Relaxed structures from a DFT study of these cases:
- Ge on Si's site in PtSi (Pnma)
- Ge on Pt's site in PtSi (Pnma)

They can include metastable forms and reference structures, such as a clean host or a free molecule. Learned potentials proposed many of the starting structures, and made any amorphous part.

A periodic cell (GePt96Si95), relaxed in PBEsol:
192
Lattice="-11.1608 10.8233 0 11.1608 10.8233 0 0 -10.8233 -11.8373" pbc="T T T"
Si -0.989 -8.117 -11.338
Si -0.989 -4.509 -11.338
Si 4.587 -4.508 -11.338
Si -6.568 -0.901 -11.337
Si -0.989 -0.902 -11.338
Si 4.587 -0.904 -11.338
Si -6.571 2.707 -11.338
Si -0.989 2.705 -11.338
Si 4.589 2.705 -11.338
Si -0.997 6.311 -11.346
Si 4.593 6.313 -11.337
Si -0.997 9.924 -11.346
Pt -2.804 -6.303 -10.7
Pt 2.776 -6.317 -10.701
Pt -2.805 -2.706 -10.7
Pt 2.774 -2.706 -10.7
Pt -8.384 0.901 -10.701
Pt -2.804 0.891 -10.7
Pt 2.776 0.905 -10.701
Pt 8.353 0.932 -10.684
Pt -2.807 4.48 -10.684
Pt 2.777 4.511 -10.701
Pt -2.817 8.117 -10.702
Pt 2.77 8.117 -10.703
Pt -0.013 -6.315 -10.015
Pt -5.598 -2.706 -10.014
Pt -0.016 -2.706 -10.014
Pt 5.563 -2.706 -10.012
Pt -5.595 0.905 -10.014
Pt -0.013 0.903 -10.015
Pt 5.564 0.896 -10.015
Pt -5.597 4.515 -10.015
Pt -0.015 4.515 -10.016
Pt 5.565 4.506 -10.014
Pt -0.023 8.117 -10.021
Pt -0.015 11.72 -10.016
Si -3.782 -4.507 -9.376
Si 1.8 -4.511 -9.377
Si -3.782 -0.905 -9.376
Si 1.8 -0.901 -9.377
Si 7.382 -0.895 -9.377
Si -9.361 2.704 -9.376
Si -3.782 2.69 -9.369
Si 1.799 2.708 -9.376
Si 7.379 2.721 -9.369
Si -3.779 6.307 -9.377
Si 1.796 6.316 -9.38
Si 1.796 9.919 -9.38
Si -1.801 -2.706 -8.377
Si 3.78 -2.706 -8.378
Si -7.383 0.903 -8.38
Si -1.799 0.904 -8.381
Si 3.78 0.903 -8.379
Si -7.38 4.509 -8.379
Si -1.8 4.507 -8.376
Si 3.778 4.509 -8.38
Si 9.362 4.508 -8.381
Si -1.803 8.117 -8.383
Si 3.776 8.117 -8.383
Si -1.8 11.728 -8.376
Pt 0.015 -4.509 -7.742
Pt -5.57 -0.9 -7.744
Pt 0.015 -0.902 -7.742
Pt 5.596 -0.903 -7.741
Pt -5.568 2.708 -7.74
Pt 0.014 2.708 -7.743
Pt 5.593 2.704 -7.74
Pt -5.565 6.315 -7.741
Pt 0.013 6.315 -7.743
Pt 5.591 6.311 -7.744
Pt 0.013 9.92 -7.743
Pt 0.014 13.527 -7.743
Pt -2.777 -0.895 -7.062
Pt 2.806 -0.902 -7.056
Pt -8.357 2.706 -7.055
Pt -2.776 2.705 -7.052
Pt 2.804 2.706 -7.055
Pt 8.384 2.707 -7.052
Pt -8.355 6.313 -7.056
Pt -2.775 6.313 -7.055
Pt 2.802 6.314 -7.058
Pt 8.384 6.306 -7.062
Pt -2.775 9.922 -7.055
Pt 2.802 9.921 -7.058
Si 1.003 -2.706 -6.425
Si -4.591 0.902 -6.416
Si 0.987 0.901 -6.417
Si 6.571 0.901 -6.417
Si -10.174 4.51 -6.417
Si -4.59 4.51 -6.417
Si 0.99 4.511 -6.419
Si 6.569 4.51 -6.416
Si -4.587 8.117 -6.419
Si 0.989 8.117 -6.42
Si 6.558 8.117 -6.426
Si 0.99 11.724 -6.419
Si -0.997 -0.907 -5.42
Si -6.572 2.706 -5.42
Si -0.99 2.705 -5.42
Si 4.589 2.706 -5.42
Si -6.567 6.312 -5.421
Si -0.99 6.314 -5.422
Si 4.586 6.312 -5.423
Si 10.164 6.318 -5.42
Si -6.567 9.923 -5.421
Si -0.99 9.921 -5.422
Si 4.586 9.923 -5.423
Si -0.99 13.53 -5.42
Pt -2.805 0.902 -4.781
Pt 2.775 0.903 -4.784
Pt -8.386 4.509 -4.784
Pt -2.804 4.51 -4.783
Pt 2.774 4.51 -4.783
Pt 8.356 4.51 -4.781
Pt -8.362 8.117 -4.786
Pt -2.803 8.117 -4.783
Pt 2.771 8.117 -4.783
Pt 8.332 8.117 -4.817
Pt -2.804 11.725 -4.783
Pt 2.774 11.725 -4.783
Pt 0.021 -2.706 -4.134
Pt -0.016 0.903 -4.097
Pt -5.594 4.507 -4.095
Pt -0.015 4.51 -4.097
Pt 5.563 4.513 -4.096
Pt -5.586 8.117 -4.096
Pt -0.015 8.117 -4.097
Pt 5.556 8.117 -4.101
Pt -5.594 11.728 -4.095
Pt -0.015 11.725 -4.097
Pt 5.563 11.722 -4.096
Pt -0.016 15.332 -4.097
Si 1.809 -0.902 -3.461
Si -3.779 2.706 -3.457
Si 1.799 2.705 -3.458
Si -9.352 6.314 -3.461
Si -3.778 6.313 -3.459
Si 1.798 6.313 -3.459
Si 7.366 6.31 -3.462
Si -3.778 9.922 -3.459
Si 1.798 9.922 -3.459
Si 7.366 9.925 -3.462
Si -3.779 13.529 -3.457
Si 1.799 13.53 -3.458
Si -1.8 0.909 -2.458
Si -1.799 4.515 -2.464
Si 3.778 4.508 -2.462
Si -7.373 8.117 -2.463
Si -1.799 8.117 -2.463
Si 3.775 8.117 -2.461
Si -7.378 11.725 -2.463
Si -1.799 11.719 -2.464
Si 3.778 11.727 -2.462
Si -1.8 15.326 -2.458
Si 3.782 15.333 -2.463
Ge 9.36 8.117 -2.433
Pt 0.036 -0.871 -1.815
Pt 0.013 2.71 -1.823
Pt -5.56 6.312 -1.823
Pt 0.014 6.314 -1.823
Pt 5.582 6.32 -1.824
Pt -5.56 9.923 -1.823
Pt 0.014 9.92 -1.823
Pt 5.582 9.915 -1.824
Pt -5.565 13.534 -1.823
Pt 0.013 13.524 -1.823
Pt 5.596 13.525 -1.823
Pt 0.036 17.106 -1.815
Pt -2.776 2.723 -1.135
Pt 2.805 2.703 -1.137
Pt -2.773 6.318 -1.137
Pt 2.801 6.312 -1.136
Pt -8.342 9.918 -1.138
Pt -2.773 9.917 -1.137
Pt 2.801 9.923 -1.136
Pt 8.349 9.99 -1.1
Pt -2.776 13.512 -1.135
Pt 2.805 13.532 -1.137
Pt -2.812 17.069 -1.1
Pt 2.819 17.14 -1.138
Si 0.995 0.914 -0.494
Si -4.59 4.508 -0.498
Si 0.991 4.511 -0.498
Si -4.589 8.117 -0.498
Si 0.99 8.117 -0.497
Si 6.565 8.117 -0.496
Si -4.59 11.727 -0.498
Si 0.991 11.724 -0.498
Si 6.567 11.727 -0.495
Si -4.594 15.331 -0.495
Si 0.995 15.321 -0.494
Si 0.989 18.941 -0.508

A periodic cell (GePt95Si96), relaxed in PBEsol:
192
Lattice="-11.1608 10.8233 0 11.1608 10.8233 0 0 -10.8233 -11.8373" pbc="T T T"
Si -0.988 -8.113 -11.34
Si -0.994 -4.508 -11.337
Si 4.582 -4.504 -11.332
Si -6.57 -0.902 -11.341
Si -0.994 -0.904 -11.337
Si 4.582 -0.908 -11.332
Si -6.572 2.71 -11.34
Si -0.988 2.701 -11.34
Si 4.588 2.701 -11.34
Si -0.979 6.307 -11.331
Si 4.591 6.314 -11.341
Si -0.979 9.928 -11.331
Pt -2.804 -6.315 -10.724
Pt 2.776 -6.319 -10.702
Pt -2.811 -2.706 -10.699
Pt 2.771 -2.706 -10.696
Pt -8.379 0.894 -10.702
Pt -2.804 0.904 -10.724
Pt 2.776 0.907 -10.702
Pt 8.354 0.927 -10.679
Pt -2.807 4.485 -10.679
Pt 2.782 4.518 -10.702
Pt -2.81 8.117 -10.688
Pt 2.774 8.117 -10.699
Pt -0.007 -6.31 -10.015
Pt -5.597 -2.706 -10.015
Pt -0.023 -2.706 -10.007
Pt 5.56 -2.706 -10.007
Pt -5.593 0.908 -10.019
Pt -0.007 0.898 -10.015
Pt 5.561 0.892 -10.014
Pt -5.6 4.52 -10.014
Pt -0.006 4.505 -10.017
Pt 5.568 4.504 -10.019
Pt -0.014 8.117 -10.022
Pt -0.006 11.73 -10.017
Si -3.785 -4.521 -9.393
Si 1.8 -4.511 -9.372
Si -3.785 -0.89 -9.393
Si 1.8 -0.901 -9.372
Si 7.382 -0.895 -9.372
Si -9.356 2.7 -9.379
Si -3.786 2.694 -9.374
Si 1.804 2.711 -9.379
Si 7.374 2.718 -9.374
Si -3.779 6.307 -9.372
Si 1.802 6.315 -9.374
Si 1.802 9.92 -9.374
Si -1.822 -2.706 -8.372
Si 3.776 -2.706 -8.371
Si -7.376 0.898 -8.38
Si -1.798 0.939 -8.409
Si 3.781 0.901 -8.378
Si -7.38 4.511 -8.378
Si -1.797 4.513 -8.38
Si 3.785 4.513 -8.38
Si 9.362 4.473 -8.409
Si -1.798 8.117 -8.379
Si 3.784 8.117 -8.376
Si -1.797 11.722 -8.38
Pt 0.004 -4.503 -7.746
Pt -5.573 -0.893 -7.744
Pt 0.004 -0.909 -7.746
Pt 5.598 -0.902 -7.738
Pt -5.567 2.706 -7.737
Pt 0.023 2.706 -7.742
Pt 5.594 2.705 -7.737
Pt -5.563 6.314 -7.738
Pt 0.01 6.314 -7.747
Pt 5.588 6.305 -7.744
Pt 0.01 9.921 -7.747
Pt 0.023 13.529 -7.742
Pt 2.806 -0.898 -7.052
Pt -2.784 -0.846 -7.107
Pt -8.353 2.703 -7.057
Pt -2.771 2.72 -7.055
Pt 2.808 2.709 -7.057
Pt 8.389 2.692 -7.055
Pt -8.355 6.31 -7.052
Pt -2.776 6.318 -7.052
Pt 2.801 6.315 -7.052
Pt 8.377 6.257 -7.107
Pt -2.776 9.917 -7.052
Pt 2.801 9.92 -7.052
Si 0.974 -2.706 -6.414
Si -4.587 0.903 -6.41
Si 0.997 0.902 -6.418
Si 6.571 0.902 -6.417
Si -10.164 4.509 -6.418
Si -4.59 4.509 -6.417
Si 0.991 4.515 -6.416
Si 6.574 4.508 -6.41
Si -4.594 8.117 -6.413
Si 0.988 8.117 -6.423
Si 6.574 8.117 -6.439
Si 0.991 11.72 -6.416
Si -0.957 -0.813 -5.45
Si 10.204 6.225 -5.45
Si -6.568 2.701 -5.419
Si -0.991 2.725 -5.423
Si 4.592 2.711 -5.419
Si -6.571 6.311 -5.416
Si -0.99 6.317 -5.422
Si 4.589 6.305 -5.424
Si -6.571 9.924 -5.416
Si -0.99 9.918 -5.422
Si 4.589 9.93 -5.424
Si -0.991 13.51 -5.423
Pt -2.784 0.9 -4.785
Pt 2.792 0.901 -4.787
Pt -8.369 4.511 -4.787
Pt -2.806 4.516 -4.781
Pt 2.778 4.511 -4.785
Pt 8.376 4.512 -4.785
Pt -8.413 8.117 -4.778
Pt -2.806 8.117 -4.783
Pt 2.756 8.117 -4.776
Pt -2.806 11.719 -4.781
Pt 2.778 11.723 -4.785
Ge 8.336 8.117 -4.656
Pt -0.11 -2.706 -4.142
Pt 0.011 0.955 -4.086
Pt -5.588 4.5 -4.094
Pt -0.015 4.522 -4.091
Pt 5.569 4.509 -4.089
Pt -5.604 8.117 -4.095
Pt -0.016 8.117 -4.095
Pt 5.539 8.117 -4.142
Pt -5.588 11.735 -4.094
Pt -0.015 11.713 -4.091
Pt 5.569 11.726 -4.089
Pt 0.011 15.28 -4.086
Si 1.794 -0.898 -3.467
Si -3.775 2.701 -3.46
Si 1.812 2.712 -3.457
Si -9.367 6.309 -3.467
Si -3.783 6.318 -3.458
Si 1.797 6.31 -3.453
Si -3.783 9.917 -3.458
Si 1.797 9.925 -3.453
Si -3.775 13.534 -3.46
Si 1.812 13.523 -3.457
Si 7.383 6.266 -3.405
Si 7.383 9.969 -3.405
Si -1.793 0.909 -2.461
Si -1.803 4.513 -2.461
Si 3.777 4.51 -2.46
Si -7.389 8.117 -2.465
Si -1.802 8.117 -2.463
Si 3.772 8.117 -2.463
Si -7.38 11.72 -2.464
Si -1.803 11.722 -2.461
Si 3.777 11.725 -2.46
Si -1.793 15.326 -2.461
Si 3.781 15.338 -2.464
Si 9.412 8.117 -2.309
Pt 0.012 -0.889 -1.841
Pt 0.021 2.721 -1.816
Pt -5.567 6.311 -1.825
Pt 0.011 6.316 -1.82
Pt 5.586 6.325 -1.815
Pt -5.567 9.924 -1.825
Pt 0.011 9.918 -1.82
Pt 5.586 9.91 -1.815
Pt -5.567 13.541 -1.822
Pt 0.021 13.513 -1.816
Pt 5.594 13.517 -1.822
Pt 0.012 17.124 -1.841
Pt -2.773 2.709 -1.143
Pt 2.805 2.698 -1.139
Pt -2.778 6.316 -1.14
Pt 2.802 6.315 -1.132
Pt -8.357 9.919 -1.138
Pt -2.778 9.919 -1.14
Pt 2.802 9.92 -1.132
Pt 8.38 9.958 -1.084
Pt -2.773 13.526 -1.143
Pt 2.805 13.537 -1.139
Pt -2.781 17.1 -1.084
Pt 2.804 17.139 -1.138
Si 0.995 0.904 -0.499
Si -4.595 4.505 -0.507
Si 0.992 4.517 -0.496
Si -4.593 8.117 -0.502
Si 0.987 8.117 -0.493
Si 6.566 8.117 -0.484
Si -4.595 11.73 -0.507
Si 0.992 11.718 -0.496
Si 6.568 11.726 -0.489
Si -4.593 15.332 -0.489
Si 0.995 15.331 -0.499
Si 0.99 18.941 -0.512
